Relaxed structures: P63/mcm Ti5Si3(10-10) on P-4m2 HgCdTe2(100) [zincblende (110)]

3 cells of Ti5Si3(10-10) on 4 of HgCdTe2(100), with [1-213] along [010]; the film is strained by +4.7% and +1.3% in the plane and −1.4% along its normal. The learned potential PET-MAD placed the film on the substrate, for up to three pairs of terminations. DFT then relaxed up to 6 Å on each side of the interface, with the rest of the substrate held and the rest of the film rigid, and the same atoms of each slab alone.

The interface (20 Cd, 20 Hg, 36 Si, 40 Te and 60 Ti atoms), relaxed in r2SCAN+rVV10:
176
Lattice="9.2178 0 0 0 13.1103 0 0 0 48" pbc="T T F"
Te 0.003 1.51 6.912
Te 4.612 1.51 6.912
Te 0.003 8.066 6.912
Te 4.612 8.066 6.912
Cd 2.307 2.846 7.732
Cd 6.916 2.846 7.732
Cd 2.307 9.401 7.732
Cd 6.916 9.401 7.732
Hg 0.003 0.12 9.335
Hg 4.612 0.12 9.335
Hg 0.003 6.675 9.335
Hg 4.612 6.675 9.335
Te 2.305 4.975 9.503
Te 6.914 4.975 9.503
Te 2.305 11.53 9.503
Te 6.914 11.53 9.503
Te 0 1.646 11.757
Te 4.609 1.646 11.757
Cd 2.304 3.278 11.757
Cd 6.913 3.278 11.757
Te 0 8.201 11.757
Te 4.609 8.201 11.757
Cd 2.304 9.833 11.757
Cd 6.913 9.833 11.757
Hg 0 0 14.062
Hg 4.609 0 14.062
Te 2.304 4.909 14.062
Te 6.913 4.909 14.062
Hg 0 6.555 14.062
Hg 4.609 6.555 14.062
Te 2.304 11.464 14.062
Te 6.913 11.464 14.062
Te 0 1.646 16.366
Te 4.609 1.646 16.366
Cd 2.304 3.278 16.366
Cd 6.913 3.278 16.366
Te 0 8.201 16.366
Te 4.609 8.201 16.366
Cd 2.304 9.833 16.366
Cd 6.913 9.833 16.366
Hg 0 0 18.671
Hg 4.609 0 18.671
Te 2.304 4.909 18.671
Te 6.913 4.909 18.671
Hg 0 6.555 18.671
Hg 4.609 6.555 18.671
Te 2.304 11.464 18.671
Te 6.913 11.464 18.671
Te 0 1.646 20.975
Te 4.609 1.646 20.975
Cd 2.304 3.278 20.975
Cd 6.913 3.278 20.975
Te 0 8.201 20.975
Te 4.609 8.201 20.975
Cd 2.304 9.833 20.975
Cd 6.913 9.833 20.975
Hg 0 0 23.28
Hg 4.609 0 23.28
Te 2.304 4.909 23.28
Te 6.913 4.909 23.28
Hg 0 6.555 23.28
Hg 4.609 6.555 23.28
Te 2.304 11.464 23.28
Te 6.913 11.464 23.28
Cd 2.446 3.138 25.424
Te 4.877 1.683 25.506
Cd 6.991 9.696 25.462
Te 0.076 1.564 25.57
Cd 7.172 3.386 25.629
Te 4.538 8.162 25.555
Te 0.197 8.297 25.558
Cd 2.413 10.12 25.813
Hg 8.045 0.238 27.86
Hg 3.859 6.587 27.905
Te 5.983 10.614 27.954
Hg 4.85 0.646 28.136
Te 7.874 4.703 28.194
Hg 8.584 8.015 28.236
Te 2.056 12.023 28.198
Te 2.582 3.363 28.258
Ti 0.429 0.293 30.134
Ti 0.446 3.7 30.116
Ti 6.571 12.415 30.103
Ti 3.558 4.939 30.186
Ti 3.439 8.084 30.228
Ti 6.627 9.161 30.188
Ti 8.098 6.408 30.512
Ti 3.498 12.914 30.524
Ti 4.943 2.065 30.573
Ti 6.538 4.23 30.571
Ti 1.956 10.755 30.651
Ti 0.446 8.588 30.76
Si 7.618 1.807 30.879
Si 1.461 6.161 30.928
Si 5.535 6.714 30.904
Si 8.566 10.987 30.915
Si 2.314 2.046 31.025
Si 4.553 10.555 30.986
Si 5.455 0.096 32.319
Si 8.535 4.486 32.314
Si 1.567 12.784 32.349
Si 4.614 3.982 32.352
Si 7.643 8.297 32.374
Si 2.402 8.867 32.42
Ti 1.974 4.182 32.632
Ti 0.365 2.041 32.694
Ti 3.492 6.414 32.655
Ti 5.024 8.601 32.709
Ti 6.58 10.77 32.67
Ti 8.096 12.961 32.658
Ti 6.555 2.586 33.231
Ti 6.57 5.849 33.234
Ti 3.511 1.464 33.299
Ti 0.421 6.968 33.263
Ti 0.428 10.219 33.278
Ti 3.47 11.347 33.3
Si 8.167 1.416 34.824
Si 1.86 2.651 34.821
Ti 8.903 4.181 34.81
Ti 4.21 4.254 34.821
Si 2.042 5.776 34.815
Si 4.941 6.992 34.823
Ti 2.792 8.53 34.848
Ti 7.271 8.627 34.83
Si 5.126 10.182 34.833
Si 8.006 11.39 34.823
Ti 5.841 12.921 34.81
Ti 1.126 13.006 34.825
Ti 3.499 1.473 36.42
Ti 6.548 2.592 36.417
Ti 6.572 5.843 36.42
Ti 0.402 6.962 36.417
Ti 0.427 10.213 36.42
Ti 3.475 11.332 36.417
Ti 0.415 2.032 36.947
Ti 3.487 6.402 36.947
Ti 6.56 10.772 36.947
Ti 1.951 4.217 36.95
Ti 5.024 8.587 36.95
Ti 8.097 12.957 36.95
Si 5.47 0.079 37.313
Si 4.579 3.988 37.312
Si 8.543 4.449 37.313
Si 7.651 8.358 37.312
Si 2.397 8.819 37.313
Si 1.506 12.728 37.312
Si 7.659 1.798 38.694
Si 2.386 2.267 38.694
Si 1.514 6.168 38.694
Si 5.459 6.637 38.694
Si 4.586 10.539 38.694
Si 8.531 11.007 38.694
Ti 5.022 2.034 39.043
Ti 6.56 4.218 39.043
Ti 8.095 6.404 39.043
Ti 0.415 8.588 39.043
Ti 1.95 10.774 39.043
Ti 3.487 12.958 39.043
Ti 0.41 0.391 39.567
Ti 0.417 3.671 39.569
Ti 3.483 4.762 39.567
Ti 3.49 8.041 39.569
Ti 6.555 9.132 39.567
Ti 6.563 12.411 39.569
Ti 2.914 1.899 41.098
Ti 7.136 2.177 41.096
Si 5.053 3.654 41.15
Ti 5.987 6.269 41.098
Ti 0.99 6.547 41.096
Si 8.126 8.024 41.15
Ti 9.059 10.64 41.098
Ti 4.063 10.917 41.096
Si 1.981 12.394 41.15
Si 4.995 0.423 41.15
Si 8.067 4.793 41.15
Si 1.922 9.163 41.15

The strained slab of P63/mcm Ti5Si3(10-10) alone (36 Si and 60 Ti atoms), relaxed in r2SCAN+rVV10:
96
Lattice="9.2178 0 0 0 13.1103 0 0 0 24" pbc="T T F"
Ti 0.516 0.334 6.595
Ti 0.334 3.737 6.595
Ti 3.589 4.704 6.595
Ti 3.406 8.107 6.595
Ti 6.662 9.074 6.595
Ti 6.479 12.477 6.595
Si 7.655 1.809 6.905
Si 2.413 2.262 6.907
Si 1.509 6.179 6.905
Si 5.486 6.632 6.906
Si 4.582 10.549 6.906
Si 8.559 11.002 6.907
Ti 5.034 2.035 7.034
Ti 6.57 4.221 7.038
Ti 8.107 6.405 7.034
Ti 0.425 8.591 7.038
Ti 1.961 10.775 7.033
Ti 3.497 12.961 7.038
Si 5.434 0.11 8.748
Si 4.633 3.96 8.748
Si 8.506 4.481 8.748
Si 7.706 8.33 8.748
Si 2.361 8.851 8.748
Si 1.561 12.7 8.748
Ti 0.425 2.035 8.895
Ti 1.961 4.221 8.899
Ti 3.498 6.405 8.895
Ti 5.034 8.591 8.899
Ti 6.57 10.775 8.895
Ti 8.106 12.961 8.899
Ti 3.454 1.52 9.47
Ti 6.614 2.55 9.469
Ti 6.526 5.89 9.47
Ti 0.469 6.92 9.469
Ti 0.381 10.26 9.47
Ti 3.541 11.291 9.469
Si 8.2 1.428 11.099
Si 1.867 2.643 11.099
Si 2.055 5.798 11.099
Si 4.94 7.013 11.099
Si 5.127 10.168 11.099
Si 8.012 11.383 11.099
Ti 8.942 4.17 11.153
Ti 4.197 4.271 11.152
Ti 2.797 8.54 11.153
Ti 7.27 8.641 11.152
Ti 5.87 12.91 11.153
Ti 1.125 13.011 11.152
Ti 3.509 1.476 12.713
Ti 6.557 2.595 12.711
Ti 6.581 5.846 12.713
Ti 0.412 6.966 12.711
Ti 0.436 10.216 12.713
Ti 3.485 11.336 12.711
Ti 0.424 2.035 13.241
Ti 1.961 4.22 13.244
Ti 3.497 6.405 13.241
Ti 5.034 8.59 13.244
Ti 6.57 10.776 13.241
Ti 8.106 12.96 13.244
Si 5.48 0.082 13.606
Si 4.588 3.991 13.605
Si 8.552 4.452 13.606
Si 7.661 8.361 13.605
Si 2.407 8.822 13.606
Si 1.516 12.731 13.605
Si 7.668 1.802 14.987
Si 2.396 2.27 14.987
Si 1.523 6.172 14.987
Si 5.468 6.64 14.987
Si 4.596 10.542 14.987
Si 8.541 11.01 14.987
Ti 5.032 2.038 15.336
Ti 6.57 4.221 15.336
Ti 8.104 6.408 15.336
Ti 0.424 8.591 15.336
Ti 1.959 10.778 15.336
Ti 3.497 12.961 15.336
Ti 0.42 0.395 15.86
Ti 0.427 3.674 15.862
Ti 3.492 4.765 15.86
Ti 3.5 8.044 15.862
Ti 6.565 9.135 15.86
Ti 6.572 12.414 15.862
Si 5.004 0.426 17.444
Ti 2.924 1.903 17.392
Ti 7.145 2.18 17.39
Si 5.063 3.657 17.444
Si 8.077 4.796 17.444
Ti 5.996 6.273 17.392
Ti 1 6.551 17.39
Si 8.136 8.027 17.444
Si 1.932 9.166 17.444
Ti 9.069 10.643 17.392
Ti 4.072 10.921 17.39
Si 1.99 12.397 17.444

The interface (20 Cd, 20 Hg, 36 Si, 40 Te and 60 Ti atoms), relaxed in r2SCAN+rVV10:
176
Lattice="9.2178 0 0 0 13.1103 0 0 0 48" pbc="T T F"
Te 2.302 4.779 6.934
Te 6.911 4.779 6.934
Te 2.302 11.334 6.934
Te 6.911 11.334 6.934
Hg -0.001 6.106 7.733
Hg 4.608 6.106 7.733
Hg -0.001 12.661 7.733
Hg 4.608 12.661 7.733
Cd 2.307 3.359 9.375
Cd 6.915 3.359 9.375
Cd 2.307 9.914 9.375
Cd 6.915 9.914 9.375
Te 0.002 1.704 9.476
Te 4.611 1.704 9.476
Te 0.002 8.259 9.476
Te 4.611 8.259 9.476
Hg 0 0 11.757
Hg 4.609 0 11.757
Te 2.304 4.909 11.757
Te 6.913 4.909 11.757
Hg 0 6.555 11.757
Hg 4.609 6.555 11.757
Te 2.304 11.464 11.757
Te 6.913 11.464 11.757
Te 0 1.646 14.061
Te 4.609 1.646 14.061
Cd 2.304 3.278 14.061
Cd 6.913 3.278 14.061
Te 0 8.201 14.061
Te 4.609 8.201 14.061
Cd 2.304 9.833 14.061
Cd 6.913 9.833 14.061
Hg 0 0 16.366
Hg 4.609 0 16.366
Te 2.304 4.909 16.366
Te 6.913 4.909 16.366
Hg 0 6.555 16.366
Hg 4.609 6.555 16.366
Te 2.304 11.464 16.366
Te 6.913 11.464 16.366
Te 0 1.646 18.67
Te 4.609 1.646 18.67
Cd 2.304 3.278 18.67
Cd 6.913 3.278 18.67
Te 0 8.201 18.67
Te 4.609 8.201 18.67
Cd 2.304 9.833 18.67
Cd 6.913 9.833 18.67
Hg 0 0 20.975
Hg 4.609 0 20.975
Te 2.304 4.909 20.975
Te 6.913 4.909 20.975
Hg 0 6.555 20.975
Hg 4.609 6.555 20.975
Te 2.304 11.464 20.975
Te 6.913 11.464 20.975
Te 0 1.646 23.279
Te 4.609 1.646 23.279
Cd 2.304 3.278 23.279
Cd 6.913 3.278 23.279
Te 0 8.201 23.279
Te 4.609 8.201 23.279
Cd 2.304 9.833 23.279
Cd 6.913 9.833 23.279
Te 2.652 5.158 25.269
Hg 0.091 6.262 25.306
Hg 4.631 13.008 25.547
Hg 9.185 13.003 25.509
Hg 5.161 6.733 25.567
Te 2.269 11.388 25.617
Te 7.001 4.708 25.707
Te 6.929 11.358 25.711
Te 0.08 1.85 27.684
Cd 2.242 4.135 27.777
Te 4.736 8.415 27.826
Te 3.91 1.41 28.141
Cd 6.749 3.346 28.233
Te 0.371 7.084 28.19
Cd 7.509 9.56 28.159
Cd 1.567 10.502 28.201
Ti 2.032 2.556 30.025
Ti 8.223 1.541 30.149
Ti 1.989 5.84 30.091
Ti 5.173 6.952 30.119
Ti 5.103 10.228 30.07
Ti 8.362 11.363 30.186
Ti 0.486 8.743 30.446
Ti 5.232 2.057 30.51
Ti 3.635 12.993 30.451
Ti 8.244 6.441 30.55
Si 0.069 4.04 30.848
Ti 6.632 4.338 30.845
Si 4.018 4.418 30.782
Si 6.245 12.716 30.824
Si 1.066 0.123 30.888
Si 3.07 8.312 30.911
Ti 2.156 10.794 30.858
Si 7.098 8.77 30.966
Si 3.203 1.831 32.256
Si 6.35 6.389 32.346
Si 1.031 6.776 32.282
Si 4.181 11.19 32.318
Si 7.133 2.305 32.352
Si 0.119 10.546 32.375
Ti 0.555 2.087 32.627
Ti 2.071 4.274 32.613
Ti 3.686 6.385 32.616
Ti 5.062 8.691 32.624
Ti 6.734 10.8 32.632
Ti 8.26 12.989 32.614
Ti 5.197 0.484 33.178
Ti 5.164 3.703 33.206
Ti 8.234 4.856 33.224
Ti 2.138 12.462 33.23
Ti 8.278 8.105 33.258
Ti 2.079 9.197 33.258
Si 0.471 0.502 34.777
Ti 7.521 2.019 34.795
Ti 2.807 2.116 34.763
Si 0.649 3.659 34.776
Si 3.529 4.86 34.775
Ti 1.372 6.4 34.777
Ti 5.87 6.49 34.799
Si 3.708 8.005 34.784
Si 6.592 9.232 34.785
Ti 4.452 10.784 34.788
Ti 8.94 10.861 34.806
Si 6.789 12.403 34.775
Ti 5.147 0.449 36.375
Ti 5.171 3.7 36.378
Ti 8.219 4.819 36.375
Ti 8.244 8.07 36.378
Ti 2.074 9.19 36.375
Ti 2.099 12.44 36.378
Ti 0.551 2.074 36.908
Ti 2.087 4.259 36.905
Ti 3.623 6.444 36.908
Ti 5.159 8.629 36.905
Ti 6.696 10.814 36.908
Ti 8.232 12.999 36.905
Si 3.178 1.845 37.27
Si 7.142 2.306 37.271
Si 6.25 6.215 37.27
Si 0.997 6.676 37.271
Si 0.105 10.585 37.27
Si 4.069 11.046 37.271
Si 0.985 0.124 38.652
Si 0.113 4.026 38.651
Si 4.058 4.494 38.652
Si 3.185 8.396 38.651
Si 7.13 8.864 38.652
Si 6.258 12.766 38.651
Ti 5.159 2.075 39.001
Ti 6.694 4.261 39
Ti 8.232 6.445 39.001
Ti 0.549 8.632 39
Ti 2.087 10.815 39.001
Ti 3.621 13.002 39
Ti 8.235 1.528 39.527
Ti 2.082 2.619 39.524
Ti 2.089 5.898 39.527
Ti 5.155 6.989 39.524
Ti 5.162 10.268 39.527
Ti 8.227 11.359 39.524
Ti 5.735 0.034 41.054
Si 3.653 1.511 41.108
Si 6.667 2.65 41.108
Ti 4.586 4.127 41.056
Ti 8.807 4.404 41.054
Si 6.725 5.881 41.108
Si 0.521 7.02 41.108
Ti 7.658 8.497 41.056
Ti 2.662 8.774 41.054
Si 0.58 10.251 41.108
Si 3.594 11.39 41.108
Ti 1.513 12.867 41.056

The interface (20 Cd, 20 Hg, 36 Si, 40 Te and 60 Ti atoms), relaxed in r2SCAN+rVV10:
176
Lattice="9.2178 0 0 0 13.1103 0 0 0 48" pbc="T T F"
Te 0.003 1.51 7.187
Te 4.612 1.51 7.187
Te 0.003 8.066 7.187
Te 4.612 8.066 7.187
Cd 2.307 2.846 8.008
Cd 6.916 2.846 8.008
Cd 2.307 9.401 8.008
Cd 6.916 9.401 8.008
Hg 0.003 0.12 9.61
Hg 4.612 0.12 9.61
Hg 0.003 6.675 9.61
Hg 4.612 6.675 9.61
Te 2.305 4.975 9.779
Te 6.914 4.975 9.779
Te 2.305 11.53 9.779
Te 6.914 11.53 9.779
Te 0 1.646 12.033
Te 4.609 1.646 12.033
Cd 2.304 3.278 12.033
Cd 6.913 3.278 12.033
Te 0 8.201 12.033
Te 4.609 8.201 12.033
Cd 2.304 9.833 12.033
Cd 6.913 9.833 12.033
Hg 0 0 14.337
Hg 4.609 0 14.337
Te 2.304 4.909 14.337
Te 6.913 4.909 14.337
Hg 0 6.555 14.337
Hg 4.609 6.555 14.337
Te 2.304 11.464 14.337
Te 6.913 11.464 14.337
Te 0 1.646 16.642
Te 4.609 1.646 16.642
Cd 2.304 3.278 16.642
Cd 6.913 3.278 16.642
Te 0 8.201 16.642
Te 4.609 8.201 16.642
Cd 2.304 9.833 16.642
Cd 6.913 9.833 16.642
Hg 0 0 18.946
Hg 4.609 0 18.946
Te 2.304 4.909 18.946
Te 6.913 4.909 18.946
Hg 0 6.555 18.946
Hg 4.609 6.555 18.946
Te 2.304 11.464 18.946
Te 6.913 11.464 18.946
Te 0 1.646 21.25
Te 4.609 1.646 21.25
Cd 2.304 3.278 21.25
Cd 6.913 3.278 21.25
Te 0 8.201 21.25
Te 4.609 8.201 21.25
Cd 2.304 9.833 21.25
Cd 6.913 9.833 21.25
Hg 0 0 23.555
Hg 4.609 0 23.555
Te 2.304 4.909 23.555
Te 6.913 4.909 23.555
Hg 0 6.555 23.555
Hg 4.609 6.555 23.555
Te 2.304 11.464 23.555
Te 6.913 11.464 23.555
Cd 6.958 2.643 25.255
Te 4.27 2.034 25.425
Cd 6.65 9.668 25.695
Te 9.144 8.348 25.783
Cd 2.379 9.748 25.857
Te 0.199 1.507 25.952
Cd 1.236 4.164 26.134
Te 4.555 7.924 26.198
Hg 5.613 0.758 27.543
Hg 0.311 6.275 27.645
Te 3.103 11.873 27.619
Te 6.972 4.085 27.87
Hg 9.019 0.795 28.749
Hg 5.575 7.716 29.017
Te 7.384 10.703 28.955
Te 2.808 4.087 29.089
Ti 0.187 4.259 29.806
Ti 8.468 8.394 29.894
Ti 3.141 8.593 29.946
Si 1.36 10.277 29.913
Si 4.069 11.244 29.947
Si 4.376 1.356 29.955
Si 7.259 2.543 29.967
Ti 5.253 4.222 30.028
Si 7.452 5.927 29.975
Si 1.22 6.886 30.017
Ti 2.123 13.01 29.98
Ti 6.483 13.027 29.978
Ti 5.804 10.104 31.349
Ti 2.706 2.498 31.425
Ti 8.925 11.411 31.412
Ti 8.946 1.451 31.487
Ti 2.852 5.79 31.473
Ti 5.783 6.871 31.585
Ti 5.809 2.002 31.986
Ti 7.373 4.206 31.975
Ti 8.926 6.368 32.035
Ti 1.196 8.58 32.036
Ti 4.302 12.871 31.983
Ti 2.722 10.738 32.055
Si 0.768 3.929 32.332
Si 7.793 8.786 32.339
Si 1.687 0.068 32.42
Si 3.815 8.319 32.391
Si 6.933 12.713 32.407
Si 4.776 4.414 32.454
Si 3.838 1.741 33.734
Si 7.789 2.216 33.741
Si 1.683 6.622 33.743
Si 0.759 10.522 33.745
Si 4.742 10.951 33.723
Si 6.939 6.116 33.772
Ti 1.212 2.011 34.118
Ti 2.744 4.181 34.087
Ti 4.297 6.365 34.121
Ti 5.833 8.544 34.093
Ti 7.362 10.728 34.081
Ti 8.904 12.925 34.114
Ti 8.911 4.732 34.643
Ti 8.912 8.011 34.637
Ti 5.813 0.358 34.658
Ti 5.855 3.609 34.693
Ti 2.721 9.111 34.673
Ti 2.782 12.356 34.671
Si 1.126 0.428 36.234
Ti 3.493 2.006 36.235
Ti 8.165 1.979 36.236
Si 1.313 3.563 36.235
Si 4.199 4.798 36.234
Ti 2.02 6.349 36.236
Ti 6.565 6.377 36.235
Si 4.386 7.933 36.235
Si 7.271 9.168 36.234
Ti 0.42 10.747 36.235
Ti 5.092 10.719 36.236
Si 7.459 12.303 36.235
Ti 5.839 0.348 37.822
Ti 5.82 3.642 37.819
Ti 8.912 4.718 37.822
Ti 8.893 8.012 37.819
Ti 2.767 9.088 37.822
Ti 2.747 12.382 37.819
Ti 1.222 1.994 38.41
Ti 2.756 4.179 38.407
Ti 4.294 6.364 38.41
Ti 5.829 8.549 38.407
Ti 7.367 10.734 38.41
Ti 8.902 12.919 38.407
Si 3.88 1.745 38.664
Si 7.781 2.247 38.664
Si 6.952 6.115 38.664
Si 1.636 6.617 38.664
Si 0.807 10.485 38.664
Si 4.708 10.987 38.664
Si 1.654 0.046 40.253
Si 0.792 3.943 40.257
Si 4.727 4.417 40.253
Si 3.864 8.314 40.257
Si 7.799 8.787 40.253
Si 6.937 12.684 40.257
Ti 5.829 1.995 40.382
Ti 7.367 4.18 40.379
Ti 8.901 6.365 40.382
Ti 1.222 8.55 40.379
Ti 2.756 10.735 40.382
Ti 4.294 12.92 40.379
Ti 8.831 1.506 40.817
Ti 2.828 2.482 40.818
Ti 2.686 5.876 40.817
Ti 5.9 6.853 40.818
Ti 5.759 10.246 40.817
Ti 8.973 11.223 40.818

The strained slab of P63/mcm Ti5Si3(10-10) alone (36 Si and 60 Ti atoms), relaxed in r2SCAN+rVV10:
96
Lattice="9.2178 0 0 0 13.1103 0 0 0 24" pbc="T T F"
Si 4.36 1.454 6.508
Si 7.323 2.614 6.508
Si 7.433 5.824 6.508
Si 1.177 6.984 6.508
Si 1.288 10.195 6.508
Si 4.25 11.354 6.508
Ti 5.248 4.104 6.585
Ti 0.291 4.337 6.585
Ti 8.321 8.474 6.585
Ti 3.363 8.707 6.585
Ti 2.176 12.844 6.585
Ti 6.436 13.078 6.585
Ti 8.904 1.486 8.119
Ti 2.777 2.579 8.119
Ti 2.759 5.856 8.119
Ti 5.85 6.949 8.119
Ti 5.832 10.226 8.119
Ti 8.922 11.319 8.119
Ti 5.842 2.033 8.631
Ti 7.377 4.219 8.631
Ti 8.914 6.403 8.631
Ti 1.232 8.589 8.631
Ti 2.769 10.773 8.631
Ti 4.305 12.959 8.631
Si 1.663 0.087 8.989
Si 0.801 3.979 8.989
Si 4.736 4.457 8.989
Si 3.873 8.349 8.989
Si 7.808 8.827 8.989
Si 6.946 12.719 8.989
Si 3.873 1.798 10.379
Si 7.811 2.27 10.38
Si 6.945 6.168 10.379
Si 1.666 6.64 10.38
Si 0.8 10.538 10.379
Si 4.739 11.01 10.38
Ti 1.233 2.033 10.732
Ti 2.768 4.218 10.732
Ti 4.305 6.403 10.732
Ti 5.841 8.588 10.732
Ti 7.378 10.773 10.732
Ti 8.913 12.959 10.732
Ti 5.831 0.405 11.285
Ti 5.851 3.662 11.284
Ti 8.904 4.775 11.285
Ti 8.924 8.032 11.284
Ti 2.759 9.145 11.285
Ti 2.779 12.402 11.284
Si 1.138 0.466 12.861
Ti 3.505 2.044 12.862
Ti 8.177 2.017 12.863
Si 1.326 3.601 12.862
Si 4.211 4.836 12.861
Ti 2.032 6.387 12.863
Ti 6.578 6.414 12.862
Si 4.399 7.971 12.862
Si 7.284 9.206 12.861
Ti 0.433 10.784 12.862
Ti 5.105 10.757 12.863
Si 7.471 12.341 12.862
Ti 5.852 0.385 14.449
Ti 5.832 3.68 14.446
Ti 8.924 4.755 14.449
Ti 8.905 8.05 14.446
Ti 2.779 9.126 14.449
Ti 2.76 12.42 14.446
Ti 1.234 2.032 15.037
Ti 2.769 4.217 15.034
Ti 4.306 6.402 15.037
Ti 5.841 8.587 15.034
Ti 7.379 10.772 15.037
Ti 8.914 12.957 15.034
Si 3.892 1.783 15.291
Si 7.793 2.285 15.291
Si 6.965 6.153 15.291
Si 1.648 6.655 15.291
Si 0.82 10.523 15.291
Si 4.721 11.025 15.291
Si 1.666 0.084 16.88
Si 0.804 3.981 16.883
Si 4.739 4.454 16.88
Si 3.877 8.351 16.883
Si 7.812 8.825 16.88
Si 6.949 12.722 16.883
Ti 5.841 2.033 17.009
Ti 7.379 4.217 17.006
Ti 8.914 6.403 17.009
Ti 1.234 8.588 17.006
Ti 2.768 10.773 17.009
Ti 4.306 12.958 17.006
Ti 8.844 1.544 17.444
Ti 2.84 2.52 17.445
Ti 2.699 5.914 17.444
Ti 5.913 6.89 17.445
Ti 5.771 10.284 17.444
Ti 8.985 11.261 17.445
